Relaxed structures: Fm-3m CaO(100) on I41/a CaZnF4(001)

5 cells of CaO(100) on 2 of CaZnF4(001), with [031] along [110]; the film is strained by −2.2% and −2.2% in the plane and +1.4% along its normal. The learned potential PET-MAD placed the film on the substrate, for up to three pairs of terminations. DFT then relaxed up to 6 Å on each side of the interface, with the rest of the substrate held and the rest of the film rigid, and the same atoms of each slab alone.

The interface (54 Ca, 56 F, 40 O and 14 Zn atoms), relaxed in r2SCAN+rVV10:
164
Lattice="5.2394 5.2394 0 -5.2394 5.2394 0 0 0 51.2" pbc="T T F"
F 1.107 1.304 6.847
F -1.109 3.938 6.848
F 1.107 6.543 6.847
F -1.109 9.178 6.848
Zn -0.002 0.001 7.654
Zn -0.002 5.24 7.654
Ca -2.621 2.621 7.855
Ca 2.618 2.621 7.855
F -3.89 4.298 8.699
F 1.35 4.298 8.699
F -1.355 6.181 8.697
F 3.884 6.181 8.697
F 1.386 1.712 9.607
F -1.389 3.537 9.606
F 1.386 6.951 9.607
F -1.389 8.777 9.606
Ca -2.622 5.242 10.51
Ca 2.618 5.242 10.51
Zn -0.002 2.623 10.566
Zn -0.002 7.862 10.566
F -0.949 1.244 11.517
F 0.95 3.996 11.517
F -0.949 6.483 11.517
F 0.95 9.235 11.517
F -1.665 3.968 12.283
F 3.575 3.968 12.283
F -3.575 6.511 12.283
F 1.665 6.511 12.283
Ca 0 0 13.281
Zn -2.62 2.62 13.281
Zn 2.62 2.62 13.281
Ca 0 5.239 13.281
F -1.271 1.665 14.28
F 1.271 3.575 14.28
F -1.271 6.904 14.28
F 1.271 8.814 14.28
F -1.271 4.285 15.013
F 3.968 4.285 15.013
F -3.968 6.194 15.013
F 1.271 6.194 15.013
Ca 0 2.62 16.011
Zn -2.62 5.239 16.011
Zn 2.62 5.239 16.011
Ca 0 7.859 16.011
F -3.575 3.891 17.01
F 1.665 3.891 17.01
F -1.665 6.588 17.01
F 3.575 6.588 17.01
F 0.955 1.348 17.743
F -0.955 3.891 17.743
F 0.955 6.588 17.743
F -0.955 9.13 17.743
Zn 0 0 18.742
Ca -2.62 2.62 18.742
Ca 2.62 2.62 18.742
Zn 0 5.239 18.742
F -3.891 4.285 19.74
F 1.348 4.285 19.74
F -1.348 6.194 19.74
F 3.891 6.194 19.74
F -1.376 8.857 20.405
F 1.387 1.682 20.506
F -1.323 3.621 20.501
F 1.39 6.954 20.594
Ca 2.624 5.235 21.434
Zn 0.072 8.101 21.401
Zn 0.087 2.705 21.473
Ca -2.497 5.269 21.609
F -1.139 1.48 22.346
F 0.882 9.519 22.36
F 0.851 4.184 22.48
F -0.857 6.753 22.469
F 3.667 4.083 23.101
F -3.547 6.715 23.166
F -1.88 4.122 23.608
Ca -0.148 0.419 24.03
Zn -1.94 7.564 24.002
Ca 0.364 4.592 24.749
F 1.828 6.532 24.876
F -0.535 2.402 25.055
Zn -2.668 3.166 25.139
F -1.211 6.194 25.137
F 0.723 9.271 25.134
F 2.252 3.431 25.156
O -2.559 3.405 27.074
O 0.492 4.502 27.199
Ca 1.575 6.538 27.328
Ca -0.451 2.325 27.373
Ca 2.667 3.413 27.379
Ca -1.582 5.617 27.368
Ca 0.507 9.69 27.409
O 3.698 5.515 27.47
O -3.66 6.542 27.518
O -0.488 7.63 27.588
O -0.521 2.401 29.789
Ca -2.602 3.416 29.829
O 2.612 3.437 29.822
Ca 0.539 4.479 29.79
O -1.558 5.485 29.796
Ca 3.688 5.513 29.803
Ca -3.651 6.567 29.822
O 1.604 6.568 29.781
Ca -0.509 7.613 29.834
O 0.569 9.698 29.829
Ca -0.508 2.374 32.227
O -2.604 3.422 32.227
Ca 2.636 3.422 32.227
O 0.54 4.47 32.227
Ca -1.556 5.518 32.227
O 3.684 5.518 32.227
O -3.651 6.566 32.227
Ca 1.588 6.566 32.227
O -0.508 7.614 32.227
Ca 0.54 9.71 32.227
O -0.508 2.374 34.656
Ca -2.604 3.422 34.656
O 2.636 3.422 34.656
Ca 0.54 4.47 34.656
O -1.556 5.518 34.656
Ca 3.684 5.518 34.656
Ca -3.651 6.566 34.656
O 1.588 6.566 34.656
Ca -0.508 7.614 34.656
O 0.54 9.71 34.656
Ca -0.508 2.374 37.085
O -2.604 3.422 37.085
Ca 2.636 3.422 37.085
O 0.54 4.47 37.085
Ca -1.556 5.518 37.085
O 3.684 5.518 37.085
O -3.651 6.566 37.085
Ca 1.588 6.566 37.085
O -0.508 7.614 37.085
Ca 0.54 9.71 37.085
O -0.508 2.374 39.514
Ca -2.604 3.422 39.514
O 2.636 3.422 39.514
Ca 0.54 4.47 39.514
O -1.556 5.518 39.514
Ca 3.684 5.518 39.514
Ca -3.651 6.566 39.514
O 1.588 6.566 39.514
Ca -0.508 7.614 39.514
O 0.54 9.71 39.514
Ca -0.508 2.374 41.931
O -2.603 3.422 41.916
Ca 2.636 3.422 41.931
O 0.541 4.47 41.916
Ca -1.556 5.518 41.931
O 3.684 5.518 41.916
O -3.651 6.566 41.916
Ca 1.588 6.566 41.931
O -0.507 7.613 41.916
Ca 0.54 9.709 41.931
O -0.509 2.374 44.291
Ca -2.605 3.422 44.332
O 2.634 3.422 44.291
Ca 0.539 4.47 44.332
O -1.557 5.518 44.291
Ca 3.683 5.518 44.332
Ca -3.653 6.566 44.332
O 1.586 6.566 44.291
Ca -0.509 7.614 44.332
O 0.539 9.709 44.291

The strained slab of Fm-3m CaO(100) alone (40 Ca and 40 O atoms), relaxed in r2SCAN+rVV10:
80
Lattice="5.2394 5.2394 0 -5.2394 5.2394 0 0 0 30.24" pbc="T T F"
Ca -0.517 2.373 6.67
O -2.613 3.421 6.696
Ca 2.627 3.421 6.67
O 0.53 4.469 6.696
Ca -1.565 5.517 6.671
O 3.674 5.517 6.696
O -3.661 6.564 6.696
Ca 1.579 6.564 6.671
O -0.517 7.612 6.696
Ca 0.531 9.708 6.671
O -0.518 2.373 9.053
Ca -2.613 3.421 9.063
O 2.626 3.421 9.053
Ca 0.53 4.469 9.063
O -1.565 5.517 9.053
Ca 3.674 5.517 9.063
Ca -3.662 6.565 9.063
O 1.578 6.565 9.053
Ca -0.518 7.612 9.064
O 0.53 9.708 9.053
Ca -0.518 2.374 11.477
O -2.614 3.422 11.477
Ca 2.626 3.422 11.477
O 0.53 4.47 11.477
Ca -1.566 5.517 11.477
O 3.673 5.517 11.477
O -3.662 6.565 11.477
Ca 1.578 6.565 11.477
O -0.518 7.613 11.477
Ca 0.53 9.709 11.477
O -0.518 2.374 13.906
Ca -2.614 3.422 13.906
O 2.626 3.422 13.906
Ca 0.53 4.47 13.906
O -1.566 5.517 13.906
Ca 3.673 5.517 13.906
Ca -3.662 6.565 13.906
O 1.578 6.565 13.906
Ca -0.518 7.613 13.906
O 0.53 9.709 13.906
Ca -0.518 2.374 16.335
O -2.614 3.422 16.335
Ca 2.626 3.422 16.335
O 0.53 4.47 16.335
Ca -1.566 5.517 16.335
O 3.673 5.517 16.335
O -3.662 6.565 16.335
Ca 1.578 6.565 16.335
O -0.518 7.613 16.335
Ca 0.53 9.709 16.335
O -0.518 2.374 18.764
Ca -2.614 3.422 18.764
O 2.626 3.422 18.764
Ca 0.53 4.47 18.764
O -1.566 5.517 18.764
Ca 3.673 5.517 18.764
Ca -3.662 6.565 18.764
O 1.578 6.565 18.764
Ca -0.518 7.613 18.764
O 0.53 9.709 18.764
Ca -0.518 2.374 21.18
O -2.613 3.421 21.166
Ca 2.626 3.421 21.18
O 0.53 4.469 21.166
Ca -1.566 5.517 21.18
O 3.674 5.517 21.166
O -3.661 6.565 21.166
Ca 1.578 6.565 21.18
O -0.518 7.613 21.166
Ca 0.53 9.709 21.18
O -0.52 2.373 23.541
O 2.624 3.421 23.541
O -1.568 5.517 23.541
O 1.576 6.565 23.541
O 0.528 9.709 23.541
Ca -2.615 3.422 23.581
Ca 0.529 4.47 23.581
Ca 3.672 5.518 23.581
Ca -3.663 6.565 23.581
Ca -0.519 7.613 23.581
